Relaxed structures from a DFT study of F on O's site in a stack of orthorhombic Hf0.5Zr0.5O2 between TiN(111) electrodes with 5.6 more O per nm²

They can include metastable forms and reference structures, such as a clean host or a free molecule. Learned potentials proposed many of the starting structures, and made any amorphous part.

A periodic cell (FHf36N60O161Ti80Zr36, net moment 1 μB), relaxed in r2SCAN:
374
Lattice="15.1531 0 0 0 10.5307 0 -0.4786 1.3889 25.1728" pbc="T T T"
Ti 1.716 2.505 0.029
Ti 7.689 2.53 0.019
Ti 4.661 2.574 0.023
Ti 9.175 5.099 0.039
Ti 6.148 5.201 0.005
Ti 12.286 5.26 0.012
Ti 1.69 7.784 0.045
Ti 4.643 7.85 0.015
Ti 7.726 7.807 0.011
Ti 10.717 7.826 0.026
Ti 9.184 10.354 0.043
Ti 3.2 5.131 0.074
Ti 3.165 10.374 0.05
N 13.768 0.848 1.049
N 12.243 3.464 0.996
N 1.658 0.779 1.13
N 4.678 0.795 1.124
N 7.689 0.786 1.131
N 10.711 0.784 1.096
N 0.177 3.443 1.075
N 6.184 3.44 1.12
N 1.642 6.038 1.118
N 10.739 6.029 1.075
N 4.682 6.08 1.145
N 7.691 6.051 1.127
N 13.776 6.098 1.112
N 0.129 8.71 1.078
N 6.191 8.703 1.111
N 12.264 8.73 1.081
N 3.18 3.409 1.171
N 9.181 3.386 1.164
N 3.167 8.671 1.174
N 9.211 8.651 1.161
Ti 12.27 1.703 2.249
Ti 13.782 4.324 2.241
Ti 0.112 1.677 2.275
Ti 3.154 1.671 2.308
Ti 6.188 1.683 2.311
Ti 9.219 1.665 2.3
Ti 1.652 4.302 2.295
Ti 4.69 4.297 2.336
Ti 7.684 4.289 2.326
Ti 10.723 4.286 2.27
Ti 3.183 6.95 2.326
Ti 6.188 6.949 2.308
Ti 9.219 6.937 2.305
Ti 0.11 6.951 2.292
Ti 12.267 6.963 2.293
Ti 1.655 9.572 2.297
Ti 4.677 9.56 2.323
Ti 7.699 9.559 2.322
Ti 10.728 9.567 2.285
Ti 13.77 9.609 2.263
N 1.639 2.556 3.537
N 10.74 2.555 3.528
N 13.768 2.569 3.507
N 0.126 5.195 3.523
N 9.215 5.172 3.548
N 12.258 5.197 3.508
N 1.634 7.822 3.54
N 10.745 7.819 3.538
N 13.77 7.837 3.523
N 0.125 10.465 3.526
N 12.258 10.475 3.507
N 4.68 2.54 3.57
N 7.704 2.534 3.574
N 3.16 5.188 3.557
N 6.187 5.172 3.57
N 4.682 7.814 3.574
N 7.705 7.801 3.571
N 6.188 10.437 3.565
N 9.212 10.441 3.552
N 3.164 10.454 3.557
Ti 12.264 3.454 4.748
Ti 1.632 0.815 4.783
Ti 4.685 0.792 4.812
Ti 7.686 0.767 4.823
Ti 10.735 0.805 4.777
Ti 13.771 0.801 4.77
Ti 0.118 3.446 4.769
Ti 3.159 3.435 4.802
Ti 6.204 3.398 4.837
Ti 9.225 3.441 4.793
Ti 7.688 6.03 4.822
Ti 1.631 6.077 4.784
Ti 4.679 6.056 4.806
Ti 10.73 6.063 4.775
Ti 13.778 6.061 4.779
Ti 0.117 8.712 4.779
Ti 3.153 8.701 4.803
Ti 6.202 8.666 4.829
Ti 9.222 8.699 4.789
Ti 12.27 8.723 4.758
N 12.259 1.706 5.95
N 1.631 4.33 5.948
N 10.747 4.341 5.923
N 12.263 6.97 5.943
N 10.746 9.614 5.914
N 6.185 1.63 6.041
N 0.129 1.684 5.977
N 3.158 1.704 5.956
N 9.231 1.66 5.98
N 4.658 4.29 5.988
N 7.713 4.269 6.035
N 13.764 4.323 5.959
N 0.132 6.949 5.98
N 6.18 6.894 6.027
N 9.233 6.923 5.98
N 3.156 6.971 5.96
N 7.713 9.536 6.024
N 1.637 9.602 5.954
N 4.659 9.562 5.986
N 13.759 9.597 5.966
Ti 1.675 2.59 7.047
Ti 10.758 2.622 7.03
Ti 3.123 5.232 7.043
Ti 12.217 5.204 7.018
Ti 1.673 7.857 7.05
Ti 10.763 7.901 7.018
Ti 12.207 10.473 7.034
Ti 7.724 2.488 7.1
Ti 4.646 2.556 7.093
Ti 13.769 2.594 7.052
Ti 6.165 5.118 7.094
Ti 0.134 5.187 7.068
Ti 9.264 5.171 7.079
Ti 4.655 7.837 7.088
Ti 7.713 7.761 7.09
Ti 13.768 7.854 7.057
Ti 6.171 10.368 7.113
Ti 9.262 10.432 7.077
Ti 0.135 10.456 7.062
Ti 3.131 10.504 7.053
O 10.784 6.168 8.228
O 1.613 0.865 8.33
O 10.741 0.875 8.258
O 3.156 3.501 8.283
O 12.29 3.511 8.331
O 1.625 6.119 8.335
O 3.16 8.77 8.288
O 12.272 8.758 8.34
O 4.551 0.652 8.543
O 7.529 0.662 8.543
O 13.959 0.803 8.533
O 9.348 3.289 8.512
O -0.042 3.433 8.528
O 4.537 5.91 8.52
O 7.455 5.906 8.532
O 13.969 6.07 8.547
O 6.319 8.548 8.504
O 9.335 8.568 8.458
O -0.042 8.703 8.546
O 6.363 3.272 8.556
Hf 0.462 1.778 9.785
Hf 8.019 4.195 9.847
Hf 13.424 4.426 9.815
Hf 5.867 6.83 9.848
Hf 0.48 7.033 9.792
Hf 8.055 9.49 9.849
Hf 13.47 9.666 9.784
Hf 5.885 1.553 9.89
Hf 10.618 1.95 9.994
Hf 3.305 4.58 10.016
Hf 10.647 7.188 9.97
Hf 3.322 9.839 10.028
O 9.309 5.764 10.478
O 12.078 11.059 10.624
O 1.84 3.172 10.653
O 12.081 5.817 10.671
O 1.865 8.432 10.657
O 9.318 11.045 10.744
O 4.598 3.133 10.768
O 4.625 8.403 10.784
O 1.919 0.625 10.867
O 11.999 3.237 10.856
O 1.922 5.891 10.878
O 7.197 7.913 10.878
O 12.057 8.495 10.879
O 7.129 2.681 11.005
O 6.768 10.547 10.996
O 14.498 3.179 11.136
O 6.832 5.357 11.055
O 9.475 8.584 11.129
O 14.58 11.058 11.134
O 9.441 3.246 11.209
O 14.587 5.807 11.159
O 4.483 5.903 11.223
O 14.539 8.432 11.157
O 4.467 0.652 11.259
Zr 13.04 1.893 12.135
Zr 3.082 2.099 12.086
Zr 3.114 7.364 12.096
Zr 10.847 9.965 12.053
Zr 0.916 4.537 12.181
Zr 10.746 4.666 12.168
Zr 8.362 6.814 12.197
Zr 13.102 7.174 12.167
Zr 0.918 9.805 12.174
Zr 8.406 1.661 12.386
Zr 5.526 4.289 12.411
O 10.454 6.71 12.395
Zr 5.493 9.601 12.455
O 1.67 3.046 13.444
O 11.844 3.146 13.403
O 12.418 5.636 13.378
O 2.153 5.827 13.44
O 1.675 8.311 13.441
O 11.881 8.454 13.427
O 12.305 10.926 13.399
O 2.125 11.092 13.446
O 6.874 3.102 13.51
O 7.183 5.733 13.548
O 6.929 8.371 13.456
O 7.027 11.016 13.502
O 4.329 2.636 13.685
O 4.367 7.906 13.696
O 9.608 10.415 13.675
O 14.215 2.413 13.869
O -0.178 5.046 13.933
O 14.23 7.684 13.887
O -0.223 10.327 13.893
O 9.204 2.496 14.065
O 4.756 5.214 14.061
O 4.702 10.491 14.118
O 9.916 5.035 14.174
F 9.144 7.736 14.198
Hf 10.917 1.559 14.595
Hf 3.062 4.221 14.649
Hf 13.263 4.15 14.648
Hf 11 6.768 14.606
Hf 0.729 1.542 14.709
Hf 0.754 6.805 14.71
Hf 5.887 6.859 14.745
Hf 13.249 9.449 14.68
Hf 3.035 9.479 14.671
Hf 5.816 1.636 14.773
Hf 8.156 4.206 14.773
Hf 8.051 9.556 14.767
O 11.864 2.936 15.891
O 12.269 5.599 15.867
O 11.88 8.208 15.913
O 12.205 10.837 15.912
O 1.773 2.933 15.958
O 6.821 2.957 16.048
O 2.126 5.56 15.97
O 7.169 5.596 16.035
O 1.778 8.189 15.968
O 6.818 8.24 16.017
O 2.097 10.826 15.984
O 7.117 10.867 16.017
O 9.821 1.036 16.353
O 4.164 3.672 16.378
O 14.245 3.661 16.437
O 9.897 6.383 16.434
O 4.137 8.947 16.408
O 14.269 8.94 16.434
O 9.174 8.993 16.435
O -0.281 1.021 16.458
O 4.781 1.094 16.535
O -0.243 6.301 16.465
O 4.804 6.359 16.486
O 9.152 3.691 16.552
Zr 10.85 4.584 17.143
Zr 13.204 1.912 17.207
Zr 13.238 7.198 17.195
Zr 10.835 9.82 17.206
Zr 3.117 1.943 17.29
Zr 8.227 1.916 17.292
Zr 0.74 4.548 17.254
Zr 5.774 4.564 17.296
Zr 3.147 7.193 17.276
Zr 8.242 7.189 17.282
Zr 0.737 9.819 17.296
Zr 5.74 9.823 17.306
O 12.217 5.834 18.419
O 11.834 3.202 18.451
O 11.868 8.469 18.471
O 12.197 11.106 18.517
O 1.769 3.249 18.574
O 6.825 3.268 18.618
O 2.1 5.869 18.565
O 7.153 5.898 18.57
O 1.79 8.508 18.583
O 6.822 8.527 18.608
O 7.136 11.146 18.561
O 2.081 11.153 18.587
O 14.261 2.52 18.926
O 9.807 5.175 18.878
O 14.271 7.831 18.936
O 9.787 10.445 18.926
O 9.202 2.526 19.025
O 4.165 2.586 19.016
O -0.302 5.178 18.97
O 4.722 5.2 18.998
O 9.233 7.832 18.979
O 4.19 7.85 19
O -0.296 10.434 19.03
O 4.722 10.464 19.019
Hf 13.166 4.254 19.689
Hf 10.912 6.882 19.714
Hf 10.865 1.638 19.77
Hf 0.704 1.659 19.822
Hf 5.822 1.667 19.796
Hf 3.098 4.284 19.844
Hf 8.237 4.3 19.813
Hf 0.711 6.905 19.771
Hf 5.83 6.924 19.806
Hf 8.195 9.539 19.826
Hf 13.177 9.511 19.763
Hf 3.128 9.533 19.852
O 12.183 5.584 20.932
O 11.852 2.961 21.031
O 11.826 8.232 21.031
O 7.108 5.556 21.105
O 7.113 10.836 21.098
O 12.2 10.909 21.126
O 1.707 2.964 21.167
O 6.769 2.962 21.217
O 2.073 5.61 21.164
O 1.687 8.237 21.181
O 6.811 8.195 21.23
O 2.123 10.859 21.177
O 14.222 3.621 21.332
O 9.706 6.217 21.261
O -0.343 6.331 21.406
O 4.724 6.268 21.421
O 14.164 8.954 21.43
O 4.75 11.545 21.437
O 9.73 11.481 21.377
O 4.126 3.627 21.545
O 9.239 3.596 21.461
O 9.232 8.856 21.486
O -0.31 11.533 21.52
O 4.136 8.857 21.551
Zr 8.211 1.904 22.249
Zr 10.828 9.795 22.233
Zr 3.15 1.911 22.277
Zr 13.279 2.053 22.342
Zr 10.85 4.665 22.291
Zr 3.128 7.092 22.326
Zr 8.242 7.055 22.304
Zr 0.605 9.784 22.269
Zr 0.465 4.681 22.362
Zr 5.692 4.662 22.4
Zr 5.691 9.905 22.401
Zr 13.27 7.23 22.509
O 11.706 6.24 23.31
O 14.06 5.459 23.604
O 11.823 3.184 23.727
O 11.827 8.747 23.74
O -0.311 2.999 23.817
O 9.529 5.333 23.764
O 6.999 5.813 23.772
O -0.275 8.385 23.818
O 7.162 11.004 23.787
O 5.698 3.183 23.918
O 1.446 5.702 23.903
O 4.203 5.706 23.863
O 5.698 8.469 23.938
O 1.208 10.902 23.929
O 10.204 10.895 23.948
O 4.201 10.955 23.864
O 13.298 11.141 23.879
O 8.637 2.855 24
O 2.713 2.97 23.978
O 8.697 8.19 23.986
O 2.698 8.274 23.969
Ti 13.37 4 25.079
Ti -0.367 6.611 25.105
Ti 13.293 9.229 25.11
Ti -0.313 11.876 25.146
Ti 11.757 11.876 25.147
Ti 10.156 3.919 25.16
Ti 5.7 11.85 25.164

A periodic cell (FHf36N60O161Ti80Zr36, net moment 1 μB), relaxed in r2SCAN:
374
Lattice="15.1531 0 0 0 10.5307 0 -0.4786 1.3889 25.1728" pbc="T T T"
Ti 1.717 2.51 0.027
Ti 7.687 2.535 0.018
Ti 4.659 2.579 0.02
Ti 9.171 5.102 0.039
Ti 6.149 5.204 0.003
Ti 12.283 5.266 0.006
Ti 1.689 7.787 0.043
Ti 7.725 7.811 0.01
Ti 10.715 7.83 0.027
Ti 4.641 7.855 0.013
Ti 3.164 10.378 0.048
Ti 9.183 10.357 0.044
Ti 3.199 5.134 0.071
N 13.768 0.853 1.048
N 12.242 3.469 0.993
N 1.656 0.783 1.128
N 4.676 0.8 1.122
N 7.687 0.79 1.13
N 10.71 0.789 1.095
N 0.175 3.447 1.074
N 6.182 3.445 1.119
N 1.641 6.042 1.117
N 10.737 6.033 1.075
N 4.681 6.084 1.143
N 7.689 6.057 1.128
N 13.773 6.103 1.108
N 0.129 8.714 1.077
N 6.189 8.707 1.111
N 12.262 8.733 1.081
N 3.179 3.414 1.171
N 9.179 3.39 1.164
N 3.164 8.675 1.172
N 9.209 8.655 1.162
Ti 12.269 1.708 2.247
Ti 13.78 4.33 2.239
Ti 0.111 1.683 2.274
Ti 3.152 1.677 2.305
Ti 6.186 1.689 2.31
Ti 9.217 1.67 2.299
Ti 1.65 4.307 2.294
Ti 4.688 4.301 2.334
Ti 7.682 4.295 2.325
Ti 10.722 4.291 2.269
Ti 9.216 6.942 2.306
Ti 0.108 6.955 2.29
Ti 3.182 6.955 2.325
Ti 6.186 6.954 2.307
Ti 12.266 6.966 2.294
Ti 1.653 9.576 2.296
Ti 4.675 9.565 2.322
Ti 7.698 9.563 2.322
Ti 10.727 9.572 2.283
Ti 13.768 9.614 2.261
N 1.636 2.563 3.537
N 10.739 2.562 3.525
N 13.766 2.577 3.506
N 0.122 5.2 3.523
N 9.214 5.179 3.548
N 12.256 5.204 3.508
N 1.633 7.827 3.537
N 10.743 7.824 3.539
N 13.768 7.84 3.522
N 0.124 10.471 3.524
N 12.257 10.48 3.504
N 4.677 2.547 3.568
N 7.701 2.54 3.572
N 3.158 5.194 3.556
N 6.186 5.179 3.569
N 4.681 7.82 3.574
N 7.704 7.807 3.571
N 6.185 10.443 3.563
N 9.21 10.445 3.551
N 3.161 10.46 3.555
Ti 12.263 3.464 4.748
Ti 1.628 0.821 4.782
Ti 4.68 0.799 4.808
Ti 7.684 0.773 4.822
Ti 10.733 0.812 4.77
Ti 13.772 0.809 4.765
Ti 3.156 3.442 4.801
Ti 6.201 3.408 4.834
Ti 9.22 3.449 4.789
Ti 0.115 3.453 4.77
Ti 7.687 6.039 4.823
Ti 1.627 6.082 4.783
Ti 4.677 6.063 4.805
Ti 10.729 6.07 4.781
Ti 13.775 6.066 4.782
Ti 0.116 8.718 4.776
Ti 3.151 8.708 4.802
Ti 6.201 8.673 4.827
Ti 9.223 8.705 4.791
Ti 12.269 8.727 4.756
N 12.26 1.716 5.937
N 1.627 4.336 5.948
N 10.743 4.351 5.921
N 10.75 9.617 5.913
N 6.18 1.637 6.034
N 0.126 1.69 5.979
N 3.154 1.711 5.955
N 9.229 1.666 5.977
N 4.655 4.299 5.986
N 7.713 4.278 6.031
N 13.756 4.331 5.966
N 6.18 6.901 6.031
N 9.232 6.931 5.983
N 0.13 6.956 5.977
N 3.154 6.978 5.959
N 12.26 6.978 5.952
N 7.712 9.546 6.026
N 1.634 9.608 5.952
N 4.654 9.57 5.981
N 13.763 9.602 5.958
Ti 1.673 2.596 7.046
Ti 10.76 2.631 7.016
Ti 3.119 5.238 7.042
Ti 12.207 5.212 7.034
Ti 1.669 7.865 7.049
Ti 10.758 7.906 7.031
Ti 12.217 10.483 7.019
Ti 7.714 2.497 7.094
Ti 4.645 2.567 7.091
Ti 13.763 2.595 7.054
Ti 6.164 5.118 7.096
Ti 0.131 5.197 7.066
Ti 9.262 5.18 7.08
Ti 4.654 7.847 7.085
Ti 7.715 7.773 7.092
Ti 13.771 7.866 7.057
Ti 6.161 10.377 7.106
Ti 9.271 10.438 7.072
Ti 0.132 10.457 7.067
Ti 3.127 10.511 7.051
O 10.775 0.89 8.222
O 1.612 0.87 8.331
O 3.153 3.509 8.282
O 1.615 6.13 8.332
O 10.76 6.177 8.259
O 3.157 8.777 8.285
O 12.289 8.795 8.316
O 12.269 3.495 8.353
O 4.547 0.663 8.54
O 7.489 0.683 8.524
O 13.953 0.809 8.534
O 6.344 3.292 8.537
O 9.347 3.304 8.502
O -0.051 3.442 8.537
O 4.532 5.92 8.515
O 7.468 5.92 8.537
O 13.957 6.076 8.54
O 6.323 8.563 8.509
O 9.346 8.568 8.483
O -0.043 8.71 8.54
Hf 0.465 1.779 9.791
Hf 8.022 4.199 9.846
Hf 13.45 4.426 9.806
Hf 5.855 6.833 9.838
Hf 0.474 7.048 9.789
Hf 8.043 9.529 9.823
Hf 13.422 9.693 9.811
Hf 5.882 1.574 9.888
Hf 10.651 1.981 9.943
Hf 3.303 4.58 10.021
Hf 10.606 7.206 10.009
Hf 3.317 9.846 10.026
O 9.339 11.095 10.541
O 9.275 5.741 10.584
O 1.848 3.172 10.652
O 12.063 5.805 10.667
O 1.854 8.438 10.661
O 12.075 11.107 10.658
O 4.603 3.134 10.771
O 4.613 8.406 10.772
O 12.017 8.49 10.844
O 1.919 0.627 10.873
O 12.036 3.259 10.889
O 1.919 5.895 10.874
O 7.146 7.956 10.899
O 7.153 2.7 10.971
O 6.826 5.379 11.049
O 6.801 10.597 11.017
O 14.518 3.178 11.144
O 14.582 5.81 11.145
O 14.513 8.447 11.146
O 14.582 11.063 11.139
O 9.481 3.285 11.222
O 4.478 5.907 11.218
O 9.404 8.59 11.16
O 4.477 0.645 11.253
Zr 3.09 2.097 12.093
Zr 10.829 4.65 12.127
Zr 3.114 7.365 12.095
Zr 10.711 10.034 12.106
Zr 13.059 1.887 12.156
Zr 0.915 4.54 12.179
Zr 8.3 6.898 12.203
Zr 13.082 7.202 12.151
Zr 0.916 9.806 12.181
Zr 8.445 1.58 12.319
Zr 5.531 4.289 12.412
O 10.445 6.725 12.363
Zr 5.518 9.591 12.443
O 1.666 3.042 13.438
O 11.841 3.147 13.402
O 12.414 5.624 13.352
O 2.152 5.827 13.439
O 1.685 8.313 13.444
O 6.959 8.34 13.44
O 11.888 8.427 13.421
O 12.302 10.943 13.399
O 2.133 11.084 13.448
O 6.838 3.097 13.519
O 7.188 5.715 13.509
O 7.08 10.97 13.523
O 4.319 2.619 13.701
O 4.385 7.899 13.685
O 14.222 2.411 13.879
O -0.18 5.043 13.927
O 14.238 7.685 13.864
O -0.228 10.328 13.893
O 9.831 5.021 13.978
O 9.172 2.434 14.092
O 4.755 5.207 14.061
O 9.811 10.289 14.051
O 4.726 10.477 14.102
F 9.123 7.686 14.206
Hf 10.894 1.537 14.627
Hf 3.062 4.212 14.648
Hf 10.992 6.762 14.573
Hf 0.738 1.533 14.713
Hf 13.269 4.142 14.653
Hf 0.748 6.806 14.704
Hf 5.895 6.839 14.745
Hf 3.051 9.474 14.667
Hf 13.226 9.451 14.664
Hf 5.846 1.613 14.76
Hf 8.15 4.161 14.76
Hf 8.083 9.539 14.794
O 12.242 5.586 15.836
O 11.875 2.941 15.901
O 11.863 8.195 15.899
O 12.234 10.834 15.932
O 1.778 2.924 15.954
O 2.122 5.555 15.968
O 7.161 5.57 16.014
O 1.782 8.183 15.964
O 6.819 8.219 16.015
O 2.104 10.816 15.98
O 7.14 10.861 16.034
O 6.815 2.942 16.055
O 4.156 3.67 16.387
O 14.249 3.657 16.439
O 9.874 6.334 16.367
O 4.146 8.939 16.404
O 14.266 8.931 16.417
O -0.266 1.021 16.468
O 4.789 1.082 16.525
O 9.87 1.067 16.477
O 9.163 3.687 16.527
O -0.255 6.29 16.454
O 4.805 6.35 16.482
O 9.149 8.969 16.517
Zr 10.858 4.565 17.146
Zr 13.205 1.9 17.207
Zr 13.233 7.198 17.181
Zr 10.836 9.821 17.206
Zr 3.129 1.932 17.284
Zr 8.222 1.917 17.304
Zr 0.745 4.541 17.252
Zr 5.772 4.552 17.293
Zr 3.147 7.185 17.27
Zr 8.251 7.161 17.282
Zr 0.734 9.81 17.288
Zr 5.751 9.813 17.305
O 12.218 5.824 18.402
O 11.837 3.188 18.459
O 11.867 8.456 18.465
O 12.211 11.093 18.526
O 1.772 3.239 18.57
O 6.829 3.258 18.619
O 2.101 5.861 18.561
O 7.146 5.881 18.563
O 1.79 8.499 18.577
O 6.816 8.508 18.61
O 2.09 11.141 18.583
O 7.149 11.13 18.57
O 14.266 2.512 18.931
O 9.801 5.174 18.862
O 14.27 7.825 18.923
O 9.201 2.523 19.042
O 4.171 2.576 19.016
O -0.298 5.171 18.969
O 4.722 5.193 18.999
O 4.186 7.841 19
O 9.224 7.799 18.995
O -0.288 10.423 19.031
O 9.816 10.412 18.977
O 4.73 10.455 19.018
Hf 13.173 4.244 19.687
Hf 10.919 6.875 19.713
Hf 0.711 1.649 19.815
Hf 10.867 1.624 19.769
Hf 5.828 1.657 19.797
Hf 3.098 4.275 19.841
Hf 8.238 4.296 19.816
Hf 0.712 6.901 19.764
Hf 5.829 6.916 19.801
Hf 3.128 9.526 19.844
Hf 8.196 9.518 19.824
Hf 13.177 9.503 19.758
O 12.184 5.576 20.922
O 11.852 2.955 21.034
O 11.83 8.228 21.03
O 7.111 5.556 21.104
O 7.124 10.831 21.101
O 12.209 10.903 21.131
O 1.709 2.959 21.164
O 6.771 2.96 21.217
O 2.077 5.606 21.161
O 1.689 8.234 21.175
O 6.812 8.191 21.232
O 2.129 10.855 21.175
O 14.22 3.62 21.337
O 9.713 6.21 21.26
O -0.34 6.328 21.403
O 4.727 6.267 21.423
O 14.171 8.949 21.425
O 4.759 11.542 21.439
O 9.745 11.492 21.398
O 4.127 3.624 21.544
O 9.237 3.602 21.469
O 4.138 8.856 21.549
O 9.233 8.851 21.494
O -0.304 11.531 21.52
Zr 10.83 9.795 22.232
Zr 3.154 1.908 22.275
Zr 8.214 1.903 22.251
Zr 13.28 2.047 22.337
Zr 10.855 4.661 22.288
Zr 3.129 7.092 22.322
Zr 8.249 7.051 22.303
Zr 0.61 9.783 22.265
Zr 0.469 4.678 22.359
Zr 5.693 4.66 22.397
Zr 5.698 9.897 22.393
Zr 13.277 7.23 22.507
O 11.715 6.236 23.305
O 14.066 5.459 23.602
O 11.825 3.183 23.728
O 11.824 8.742 23.745
O -0.31 3 23.819
O 9.534 5.341 23.766
O 7 5.812 23.774
O -0.277 8.387 23.817
O 7.161 11.006 23.789
O 5.697 3.187 23.919
O 1.448 5.704 23.9
O 4.203 5.709 23.864
O 5.697 8.472 23.939
O 1.207 10.903 23.927
O 4.198 10.96 23.865
O 13.297 11.141 23.88
O 8.636 2.86 24.003
O 2.712 2.972 23.976
O 8.693 8.192 23.988
O 2.696 8.276 23.966
O 10.204 10.894 23.953
Ti 13.37 4.004 25.076
Ti -0.367 6.613 25.104
Ti 13.291 9.236 25.11
Ti -0.314 11.879 25.145
Ti 11.756 11.88 25.146
Ti 10.153 3.924 25.159
Ti 5.698 11.852 25.162
